Relaxed structures: P21/m HfTe3(001) on Ccce AuSn4(001)

7 cells of HfTe3(001) on 4 of AuSn4(001), with [110] along [1-10]; the film is strained by −0.1% and −4.9% in the plane and +1.9% along its normal. The learned potential PET-MAD placed the film on the substrate, for up to three pairs of terminations. DFT then relaxed up to 6 Å on each side of the interface, with the rest of the substrate held and the rest of the film rigid, and the same atoms of each slab alone.

The interface (16 Au, 28 Hf, 64 Sn and 84 Te atoms), relaxed in r2SCAN+rVV10:
192
Lattice="-3.2663 5.9015 0 -19.5978 -11.8029 0 0 0 44.8" pbc="T T F"
Sn -21.599 -7.29 6.649
Sn -15.066 -7.29 6.649
Sn -17.58 -4.516 6.64
Sn -11.048 -4.516 6.64
Sn -11.8 -1.388 6.649
Sn -5.267 -1.388 6.649
Sn -7.781 1.385 6.64
Sn -1.249 1.385 6.64
Au -19.593 -5.894 7.862
Au -13.06 -5.894 7.862
Au -9.794 0.008 7.862
Au -3.262 0.008 7.862
Sn -18.575 -10.247 8.557
Sn -17.348 -7.449 8.556
Sn -15.309 -4.345 8.557
Sn -8.776 -4.345 8.557
Sn -14.082 -1.548 8.556
Sn -7.549 -1.548 8.556
Sn -5.51 1.556 8.557
Sn -4.283 4.354 8.556
Sn -20.771 -7.474 9.816
Sn -14.239 -7.474 9.816
Sn -18.422 -4.324 9.824
Sn -11.89 -4.324 9.824
Sn -10.972 -1.573 9.816
Sn -4.44 -1.573 9.816
Sn -8.623 1.577 9.824
Sn -2.091 1.577 9.824
Au -16.332 -5.901 10.84
Au -9.799 -5.901 10.84
Au -6.533 0.001 10.84
Au 0 0.001 10.84
Sn -17.4 -10.258 11.908
Sn -18.529 -7.447 11.908
Sn -14.134 -4.356 11.908
Sn -7.601 -4.356 11.908
Sn -15.263 -1.545 11.908
Sn -8.73 -1.545 11.908
Sn -4.335 1.545 11.908
Sn -5.464 4.356 11.908
Sn -21.796 -7.447 13.004
Sn -15.263 -7.447 13.004
Sn -17.4 -4.356 13.004
Sn -10.867 -4.356 13.004
Sn -11.997 -1.545 13.004
Sn -5.464 -1.545 13.004
Sn -7.601 1.545 13.004
Sn -1.068 1.545 13.004
Au -19.593 -5.909 14.09
Au -13.069 -5.895 14.089
Au -9.806 -0.003 14.124
Au -3.258 0.002 14.124
Sn -18.479 -10.275 14.962
Sn -17.519 -7.545 15.025
Sn -15.143 -4.26 15.024
Sn -8.663 -4.322 15.047
Sn -7.654 -1.553 15.015
Sn -14.184 -1.529 14.962
Sn -5.41 1.552 15.013
Sn -4.4 4.321 15.049
Sn -14.107 -7.451 16.353
Sn -20.661 -7.425 16.398
Sn -18.557 -4.351 16.354
Sn -12.004 -4.378 16.399
Sn -10.832 -1.54 16.434
Sn -4.317 -1.517 16.436
Sn -8.751 1.515 16.436
Sn -2.236 1.539 16.435
Au -16.332 -5.901 16.92
Au -19.569 -11.751 17.044
Au -13.095 -0.05 17.042
Au -6.533 0.001 17.071
Sn -17.682 -10.11 18.138
Sn -14.982 -1.689 18.136
Sn -18.34 -7.188 18.233
Sn -14.326 -4.613 18.234
Sn -7.875 -4.53 18.247
Sn -8.417 -1.574 18.22
Sn -4.652 1.581 18.22
Sn -5.195 4.537 18.248
Te -16.941 -9.973 21.149
Te -15.104 -6.571 21.073
Te -17.572 -5.23 21.073
Te -10.586 -4.379 21.087
Te -6.206 -2.347 21.118
Te -15.733 -1.826 21.147
Te -1.732 -0.187 21.115
Te -11.345 0.191 21.114
Te -6.87 2.349 21.118
Te -2.491 4.382 21.087
Te -19.47 -8.614 21.151
Te -13.205 -3.186 21.152
Te -8.74 -0.995 21.163
Te -4.336 0.999 21.162
Hf -19.132 -10.982 22.832
Hf -17.272 -7.574 22.822
Hf -15.403 -4.226 22.822
Hf -8.405 -3.371 22.828
Hf -13.543 -0.818 22.832
Hf -6.538 0.001 22.833
Hf -4.671 3.374 22.828
Te -14.703 -8.851 23.976
Te -19.832 -6.323 24.001
Te -12.84 -5.478 24.001
Te -10.968 -2.093 23.986
Te -3.966 -1.26 23.999
Te -9.108 1.262 23.999
Te -2.106 2.095 23.986
Te -18.197 -9.273 25.015
Te -16.337 -5.9 25.02
Te -9.336 -5.051 25.026
Te -14.477 -2.526 25.015
Te -7.477 -1.684 25.023
Te -5.599 1.688 25.023
Te -3.74 5.055 25.026
Hf -20.769 -8.01 26.21
Hf -13.769 -7.167 26.21
Hf -18.902 -4.637 26.21
Hf -11.903 -3.794 26.21
Hf -4.904 -2.951 26.21
Hf -10.036 -0.422 26.21
Hf -3.037 0.421 26.21
Te -15.974 -8.227 27.895
Te -18.589 -6.932 27.938
Te -11.589 -6.089 27.938
Te -21.107 -5.698 27.895
Te -14.107 -4.855 27.895
Te -7.108 -4.012 27.895
Te -16.722 -3.56 27.938
Te -9.723 -2.717 27.938
Te -12.241 -1.483 27.895
Te -5.242 -0.639 27.895
Te -7.857 0.655 27.938
Te -0.857 1.498 27.938
Te -3.375 2.733 27.895
Te -5.99 4.027 27.938
Te -18.216 -9.258 31.338
Te -16.35 -5.886 31.338
Te -9.351 -5.043 31.338
Te -14.483 -2.513 31.338
Te -7.484 -1.67 31.338
Te -5.618 1.702 31.338
Te -3.751 5.074 31.338
Te -20.84 -7.983 31.385
Te -13.841 -7.139 31.385
Te -18.974 -4.61 31.385
Te -11.975 -3.767 31.385
Te -4.975 -2.924 31.385
Te -10.108 -0.395 31.385
Te -3.109 0.448 31.385
Hf -16.041 -8.195 33.066
Hf -21.174 -5.666 33.066
Hf -14.175 -4.823 33.066
Hf -7.175 -3.98 33.066
Hf -12.308 -1.451 33.066
Hf -5.309 -0.608 33.066
Hf -3.442 2.765 33.066
Te -18.6 -6.931 34.255
Te -11.601 -6.087 34.255
Te -16.733 -3.558 34.255
Te -9.734 -2.715 34.255
Te -7.868 0.657 34.255
Te -0.869 1.5 34.255
Te -6.001 4.029 34.255
Te -16.972 -9.883 35.274
Te -15.105 -6.511 35.274
Te -13.239 -3.138 35.274
Te -6.239 -2.295 35.274
Te -11.372 0.234 35.274
Te -4.373 1.077 35.274
Te -2.506 4.449 35.274
Hf -19.539 -8.614 36.467
Hf -17.673 -5.242 36.467
Hf -10.674 -4.399 36.467
Hf -15.806 -1.87 36.467
Hf -8.807 -1.027 36.467
Hf -1.808 -0.183 36.467
Hf -6.941 2.346 36.467
Te -14.722 -8.785 38.148
Te -19.854 -6.256 38.148
Te -12.855 -5.413 38.148
Te -10.989 -2.041 38.148
Te -3.989 -1.198 38.148
Te -9.122 1.332 38.148
Te -2.123 2.175 38.148
Te -19.233 -10.964 38.165
Te -17.367 -7.592 38.165
Te -15.5 -4.22 38.165
Te -8.501 -3.376 38.165
Te -13.634 -0.847 38.165
Te -6.634 -0.004 38.165
Te -4.768 3.368 38.165

The strained slab of P21/m HfTe3(001) alone (28 Hf and 84 Te atoms), relaxed in r2SCAN+rVV10:
112
Lattice="-3.2663 5.9015 0 -19.5978 -11.8029 0 0 0 30.24" pbc="T T F"
Te -16.979 -9.95 6.574
Te -19.438 -8.594 6.573
Te -15.112 -6.578 6.574
Te -17.572 -5.222 6.573
Te -10.572 -4.379 6.573
Te -13.246 -3.205 6.574
Te -6.247 -2.362 6.574
Te -15.705 -1.85 6.573
Te -8.706 -1.007 6.573
Te -1.707 -0.164 6.573
Te -11.379 0.167 6.574
Te -4.38 1.01 6.574
Te -6.839 2.366 6.573
Te -2.514 4.382 6.574
Hf -19.142 -10.958 8.278
Hf -17.275 -7.586 8.278
Hf -15.409 -4.213 8.278
Hf -8.409 -3.37 8.278
Hf -13.542 -0.841 8.278
Hf -6.543 0.002 8.278
Hf -4.677 3.374 8.278
Te -14.707 -8.849 9.467
Te -19.839 -6.32 9.467
Te -12.84 -5.477 9.467
Te -10.974 -2.105 9.467
Te -3.975 -1.262 9.467
Te -9.107 1.267 9.467
Te -2.108 2.11 9.467
Te -18.208 -9.272 10.507
Te -16.342 -5.899 10.507
Te -9.342 -5.056 10.507
Te -14.475 -2.527 10.507
Te -7.476 -1.684 10.507
Te -5.609 1.688 10.507
Te -3.743 5.061 10.507
Hf -20.773 -8.008 11.689
Hf -13.774 -7.165 11.689
Hf -18.907 -4.636 11.689
Hf -11.908 -3.792 11.689
Hf -4.909 -2.949 11.689
Hf -10.041 -0.42 11.689
Hf -3.042 0.423 11.689
Te -15.979 -8.225 13.374
Te -18.593 -6.931 13.417
Te -11.594 -6.088 13.417
Te -21.111 -5.696 13.374
Te -14.112 -4.853 13.374
Te -7.113 -4.01 13.374
Te -16.727 -3.558 13.417
Te -9.728 -2.715 13.417
Te -12.246 -1.481 13.374
Te -5.246 -0.638 13.374
Te -7.861 0.657 13.417
Te -0.862 1.5 13.417
Te -3.38 2.735 13.374
Te -5.995 4.029 13.417
Te -18.221 -9.256 16.817
Te -16.355 -5.884 16.817
Te -9.355 -5.041 16.817
Te -14.488 -2.512 16.817
Te -7.489 -1.668 16.817
Te -5.623 1.704 16.817
Te -3.756 5.076 16.817
Te -20.845 -7.981 16.864
Te -13.846 -7.138 16.864
Te -18.979 -4.609 16.864
Te -11.979 -3.765 16.864
Te -4.98 -2.922 16.864
Te -10.113 -0.393 16.864
Te -3.114 0.45 16.864
Hf -16.046 -8.193 18.545
Hf -21.178 -5.664 18.545
Hf -14.179 -4.821 18.545
Hf -7.18 -3.978 18.545
Hf -12.313 -1.449 18.545
Hf -5.314 -0.606 18.545
Hf -3.447 2.767 18.545
Te -18.605 -6.929 19.735
Te -11.605 -6.086 19.735
Te -16.738 -3.556 19.735
Te -9.739 -2.713 19.735
Te -7.873 0.659 19.735
Te -0.873 1.502 19.735
Te -6.006 4.031 19.735
Te -16.976 -9.881 20.753
Te -15.11 -6.509 20.753
Te -13.243 -3.136 20.753
Te -6.244 -2.293 20.753
Te -11.377 0.236 20.753
Te -4.378 1.079 20.753
Te -2.511 4.451 20.753
Hf -19.544 -8.612 21.947
Hf -17.677 -5.24 21.947
Hf -10.678 -4.397 21.947
Hf -15.811 -1.868 21.947
Hf -8.812 -1.025 21.947
Hf -1.813 -0.182 21.947
Hf -6.945 2.348 21.947
Te -19.238 -10.962 23.645
Te -14.726 -8.783 23.628
Te -17.371 -7.59 23.645
Te -19.859 -6.254 23.628
Te -12.86 -5.411 23.628
Te -15.505 -4.218 23.645
Te -8.506 -3.375 23.645
Te -10.993 -2.039 23.628
Te -3.994 -1.196 23.628
Te -13.639 -0.845 23.645
Te -6.639 -0.002 23.645
Te -9.127 1.333 23.628
Te -2.128 2.176 23.628
Te -4.773 3.37 23.645
